Relaxed surfaces of CdCr2S4 (Fd-3m)

Miller indices refer to the conventional cell with roughly a = 10.3 Å. A slab's termination, or an adsorbate's site, needn't be the most stable one. Unless it was free, the lattice is the bulk crystal's, which may come from another functional.

A (100) slab (8 Cd, 16 Cr and 32 S atoms, net moment 48 μB), relaxed in r2SCAN with the first 26 atoms held:
56
Lattice="7.2718 0 0 0 14.5437 0 0 0 24.6639" pbc="T T F"
S 1.597 1.818 10.891
S 5.674 1.818 10.891
S 1.597 9.09 10.891
S 5.674 9.09 10.891
Cr 0 0 11.046
Cr 0 3.636 11.046
Cr 0 7.272 11.046
Cr 0 10.908 11.046
S 1.597 5.454 11.202
S 5.674 5.454 11.202
S 1.597 12.726 11.202
S 5.674 12.726 11.202
Cd 3.636 1.818 12.332
Cd 3.636 9.09 12.332
S 0 3.856 13.462
S 0 7.051 13.462
S 0 11.128 13.462
S 0 14.323 13.462
Cr 1.818 5.454 13.617
Cr 5.454 5.454 13.617
Cr 1.818 12.726 13.617
Cr 5.454 12.726 13.617
S 3.636 3.856 13.773
S 3.636 7.051 13.773
S 3.636 11.128 13.773
S 3.636 14.323 13.773
Cd 0 12.726 7.962
S 3.636 0.327 8.237
S 3.636 10.581 8.237
S 3.636 3.408 8.257
S 3.636 7.5 8.257
S 0 0.423 8.52
S 0 10.485 8.52
Cr 1.88 1.936 8.617
Cr 5.392 1.936 8.617
S 0 3.47 8.623
S 0 7.437 8.623
Cr 1.88 8.972 8.617
Cr 5.392 8.972 8.617
Cd 3.636 12.726 9.552
Cd 3.636 5.454 9.673
Cd 0 1.913 15.067
Cd 0 8.995 15.067
Cr 3.636 0.209 16.042
Cr 3.636 10.698 16.042
Cr 3.636 3.721 16.054
S 2.014 5.454 16.052
S 5.258 5.454 16.052
Cr 3.636 7.187 16.054
S 2.203 12.726 16.125
S 5.069 12.726 16.125
S 2.095 1.859 16.433
S 5.176 1.859 16.433
S 2.095 9.049 16.433
S 5.176 9.049 16.433
Cd 0 12.726 16.743

A (111) slab (8 Cd, 16 Cr and 32 S atoms, net moment 48 μB), relaxed in r2SCAN:
56
Lattice="7.2718 0 0 0 12.5952 0 0 0 26.2549" pbc="T T F"
Cr 5.454 3.052 7.648
Cd 1.818 5.406 8.416
S 1.818 7.721 8.64
S 0.327 10.388 8.676
S 3.309 10.388 8.676
S 5.454 1.188 8.833
S 3.815 4.05 8.787
S 7.093 4.05 8.787
S 5.454 7.334 8.833
S 1.818 1.07 8.927
Cd 5.454 11.255 8.901
Cr 3.638 8.422 10.043
Cr 7.27 8.422 10.043
Cr 1.818 11.54 10.111
Cr 0.055 2.037 10.224
Cr 3.581 2.037 10.224
Cr 5.454 5.341 10.159
S 1.818 9.434 11.31
S 5.454 3.161 11.382
S 3.844 6.455 11.501
S 7.064 6.455 11.501
S 5.454 9.217 11.495
S 0.224 0.103 11.596
S 3.412 0.103 11.596
S 1.818 2.882 11.597
Cd 1.818 5.277 12.403
Cd 5.454 11.527 12.485
Cr 5.454 7.381 13.072
Cr 1.818 1.016 13.183
Cd 1.818 9.465 13.77
Cd 5.454 3.12 13.852
S 5.454 5.515 14.658
S 3.86 8.294 14.659
S 7.048 8.294 14.659
S 0.208 1.942 14.754
S 3.428 1.942 14.754
S 1.818 11.775 14.76
S 1.818 5.235 14.873
S 5.454 11.558 14.945
Cr 3.691 6.36 16.031
Cr 7.217 6.36 16.031
Cr 1.818 3.056 16.096
Cr 5.454 9.452 16.144
Cr 0.002 12.57 16.212
Cr 3.634 12.57 16.212
S 5.454 7.327 17.327
S 1.818 1.063 17.422
S 1.818 7.209 17.421
Cd 1.818 9.737 17.354
S 0.179 4.347 17.468
S 3.457 4.347 17.468
S 5.454 0.675 17.615
S 3.963 10.604 17.579
S 6.944 10.604 17.579
Cd 5.454 2.991 17.839
Cr 1.818 5.345 18.607

A (100) slab (4 Cd, 8 Cr and 16 S atoms, net moment 24 μB), relaxed in r2SCAN with the first 14 atoms held:
28
Lattice="7.2718 0 0 0 7.2718 0 0 0 23.5344" pbc="T T F"
Cd 1.818 3.636 9.761
S 5.454 1.597 10.891
S 5.454 5.674 10.891
Cr 0 0 11.046
Cr 3.636 0 11.046
S 1.818 1.597 11.202
S 1.818 5.674 11.202
Cd 5.454 3.636 12.332
S 0.221 0 13.462
S 3.415 0 13.462
Cr 1.818 1.818 13.617
Cr 1.818 5.454 13.617
S 0.221 3.636 13.773
S 3.415 3.636 13.773
Cd 1.818 0 7.99
S 3.866 3.636 8.215
S 7.042 3.636 8.215
S 4.036 0 8.475
S 6.872 0 8.475
Cr 5.454 1.965 8.595
Cr 5.454 5.307 8.595
Cd 5.454 0 15.166
S 1.818 2.023 16.006
Cr 0.006 3.636 16.037
Cr 3.63 3.636 16.037
S 1.818 5.249 16.006
S 5.454 2.144 16.398
S 5.454 5.128 16.398

A (311) slab (8 Cd, 16 Cr and 32 S atoms, net moment 48 μB), relaxed in r2SCAN with the first 22 atoms held:
56
Lattice="7.2718 0 0 -3.6359 12.059 0 0 0 26.7829" pbc="T T F"
Cr 1.818 2.741 11.207
Cr 0 8.77 11.207
Cr 3.636 8.77 11.207
Cd 5.454 0.548 11.595
S -1.818 10.282 11.747
S 1.818 10.149 12.029
S 0.221 4.319 12.123
S 3.415 4.319 12.123
Cr 1.818 6.029 12.757
S 0.221 7.74 13.391
S 3.415 7.74 13.391
S 1.818 1.91 13.485
S 5.454 1.777 13.768
Cd -1.818 11.511 13.92
Cr 0 3.289 14.308
Cr 3.636 3.289 14.308
Cr 1.818 9.318 14.308
Cd -1.818 7.126 14.695
S 1.818 4.8 14.848
S 5.454 4.667 15.13
S 0.221 10.896 15.224
S 3.415 10.896 15.224
S 4.045 7.007 6.962
S 5.446 0.988 7.091
S 1.802 0.671 7.533
Cd 1.718 10.839 7.991
Cr -0.023 2.117 8.198
Cr 3.625 2.099 8.208
Cr -2.059 8.287 8.307
S 5.426 3.658 8.49
Cd 2.637 5.934 8.598
S 1.832 3.592 8.887
S -0.256 9.759 8.974
S 3.768 9.898 9.058
Cr -1.827 11.537 9.635
S 3.405 1.134 10.309
S 0.229 1.153 10.308
S -1.829 7.345 10.414
S 1.832 7.241 10.624
Cd 5.474 4.747 10.697
Cr 5.436 0.518 15.909
S -0.202 2.219 16.475
S 3.871 2.3 16.537
S 1.836 8.436 16.56
S -1.888 8.394 16.818
Cd 2.085 5.942 17.187
Cr 5.557 3.92 17.316
Cr 3.581 9.956 17.319
Cd 1.849 1.209 17.459
Cr 0.007 9.814 17.48
S 1.808 11.376 18.001
S 0.057 4.986 18.404
S -1.887 11.068 18.389
S 4.173 5.396 18.471
Cr -1.227 6.869 18.46
S -0.1 8.47 19.407

A (110) slab (6 Cd, 12 Cr and 24 S atoms, net moment 36 μB), relaxed in r2SCAN with the first 14 atoms held:
42
Lattice="7.2718 0 0 0 10.2839 0 0 0 23.6903" pbc="T T F"
S 5.454 0.156 10.826
S 1.818 10.128 10.826
Cr 5.454 2.571 11.046
Cr 1.818 7.713 11.046
S 5.454 4.986 11.267
S 1.818 5.298 11.267
Cd 1.818 1.285 12.864
S 3.856 2.727 12.864
S 7.051 2.727 12.864
Cr 0 5.142 12.864
Cr 3.636 5.142 12.864
S 0.221 7.557 12.864
S 3.415 7.557 12.864
Cd 5.454 8.998 12.864
S 5.454 4.549 7.007
S 1.818 5.735 7.007
S 5.454 0.168 7.59
S 1.818 10.116 7.59
Cr 5.454 2.504 7.802
Cr 1.818 7.78 7.802
Cd 1.818 4.19 8.919
Cd 5.454 6.093 8.919
Cr 0 0 9.189
Cr 3.636 0 9.189
S 3.752 2.438 9.311
S 7.156 2.438 9.311
S 0.116 7.845 9.311
S 3.52 7.845 9.311
S 5.454 4.983 14.479
S 1.818 5.301 14.479
Cr 5.454 2.575 14.753
Cr 1.818 7.709 14.753
S 5.454 0.187 14.862
S 1.818 10.097 14.862
Cd 1.818 3.348 15.959
Cd 5.454 6.936 15.959
Cr 0 0 16.236
Cr 3.636 0 16.236
S 3.893 2.297 16.591
S 7.015 2.297 16.591
S 0.257 7.987 16.591
S 3.379 7.987 16.591

A (311) slab (16 Cd, 32 Cr and 64 S atoms, net moment 96 μB), relaxed in r2SCAN:
112
Lattice="12.5952 0 0 4.1984 13.9245 0 0 0 26.7829" pbc="T T F"
S 9.901 8.32 7.639
S 7.939 1.4 7.823
S 1.36 1.462 7.805
S 8.69 5.349 7.789
Cr 7.814 7.444 7.826
S 3.469 8.437 7.825
S 11.016 12.133 7.801
S 2.132 5.01 8.182
S 4.268 11.994 8.194
Cd 11.791 2.11 8.643
Cd 13.916 9.163 8.655
Cr 12.4 13.425 8.842
Cr 3.003 2.853 8.855
Cr 3.993 6.312 8.86
Cr 10.477 6.387 8.901
Cr 5.092 9.885 8.859
Cr 6.178 13.32 8.852
Cd 7.417 3.515 9.012
Cd 9.602 10.474 8.978
S 3.972 0.688 9.075
S 5.995 7.625 9.26
S 4.965 4.172 9.5
S 7.11 11.125 9.477
S 10.366 0.413 9.705
S 11.507 4.35 9.668
S 12.494 7.422 9.701
S 13.627 11.38 9.669
Cr 13.617 5.367 10.296
Cr 15.725 12.35 10.308
S 2.186 3.357 10.968
S 3.095 6.383 10.99
S 4.308 10.335 10.984
S 5.233 13.361 10.97
S 9.682 6.604 11.086
S 11.73 13.58 11.064
Cd 5.083 0.362 11.228
S 8.502 3.143 11.311
S 10.614 10.103 11.299
Cd 7.262 7.287 11.392
Cr 4.205 4.391 11.839
Cr 6.335 11.381 11.828
Cr 9.411 0.969 11.866
Cr 10.461 4.432 11.871
Cr 11.543 7.947 11.875
Cr 12.56 11.426 11.85
Cd 1.028 1.568 12.271
Cd 3.132 8.537 12.264
S 12.442 5.744 12.397
S 14.535 12.716 12.396
S 11.269 2.299 12.687
S 5.251 2.408 12.731
S 6.167 5.48 12.732
S 13.385 9.291 12.674
S 7.372 9.399 12.733
S 8.291 12.477 12.718
Cr 7.336 3.462 13.396
Cr 9.458 10.463 13.387
S 9.421 4.526 14.049
S 8.503 1.447 14.065
S 3.408 4.633 14.109
S 10.626 8.444 14.051
S 11.543 11.517 14.052
S 5.525 11.626 14.095
S 2.259 1.208 14.387
S 4.352 8.18 14.386
Cd 13.661 5.387 14.519
Cd 15.765 12.356 14.512
Cr 4.234 2.498 14.932
Cr 5.251 5.978 14.908
Cr 6.333 9.492 14.911
Cr 12.588 9.533 14.944
Cr 7.382 12.956 14.917
Cr 10.458 2.543 14.955
Cd 9.532 6.638 15.391
S 6.179 3.821 15.484
S 8.291 10.781 15.472
Cd 11.71 13.562 15.555
S 5.064 0.345 15.719
S 7.111 7.321 15.697
S 11.561 0.563 15.813
S 12.486 3.589 15.799
S 13.698 7.542 15.793
S 14.608 10.568 15.815
Cr 1.069 1.574 16.475
Cr 3.177 8.557 16.487
S 3.167 2.544 17.114
S 4.3 6.503 17.082
S 5.287 9.575 17.115
S 6.428 13.511 17.078
S 9.683 2.8 17.305
S 11.829 9.753 17.283
S 10.798 6.3 17.523
S 12.822 13.237 17.708
Cd 7.192 3.451 17.804
Cd 9.376 10.409 17.771
Cr 4.394 0.499 17.94
Cr 10.615 0.605 17.931
Cr 11.702 4.039 17.924
Cr 6.317 7.538 17.882
Cr 12.801 7.612 17.923
Cr 13.791 11.071 17.928
Cd 2.878 4.761 18.128
Cd 5.002 11.815 18.14
S 12.525 1.931 18.589
S 14.661 8.915 18.601
S 5.778 1.792 18.982
S 13.324 5.487 18.958
Cr 8.98 6.48 18.957
S 8.104 8.575 18.993
S 8.855 12.524 18.959
S 15.434 12.463 18.978
S 6.892 5.605 19.144
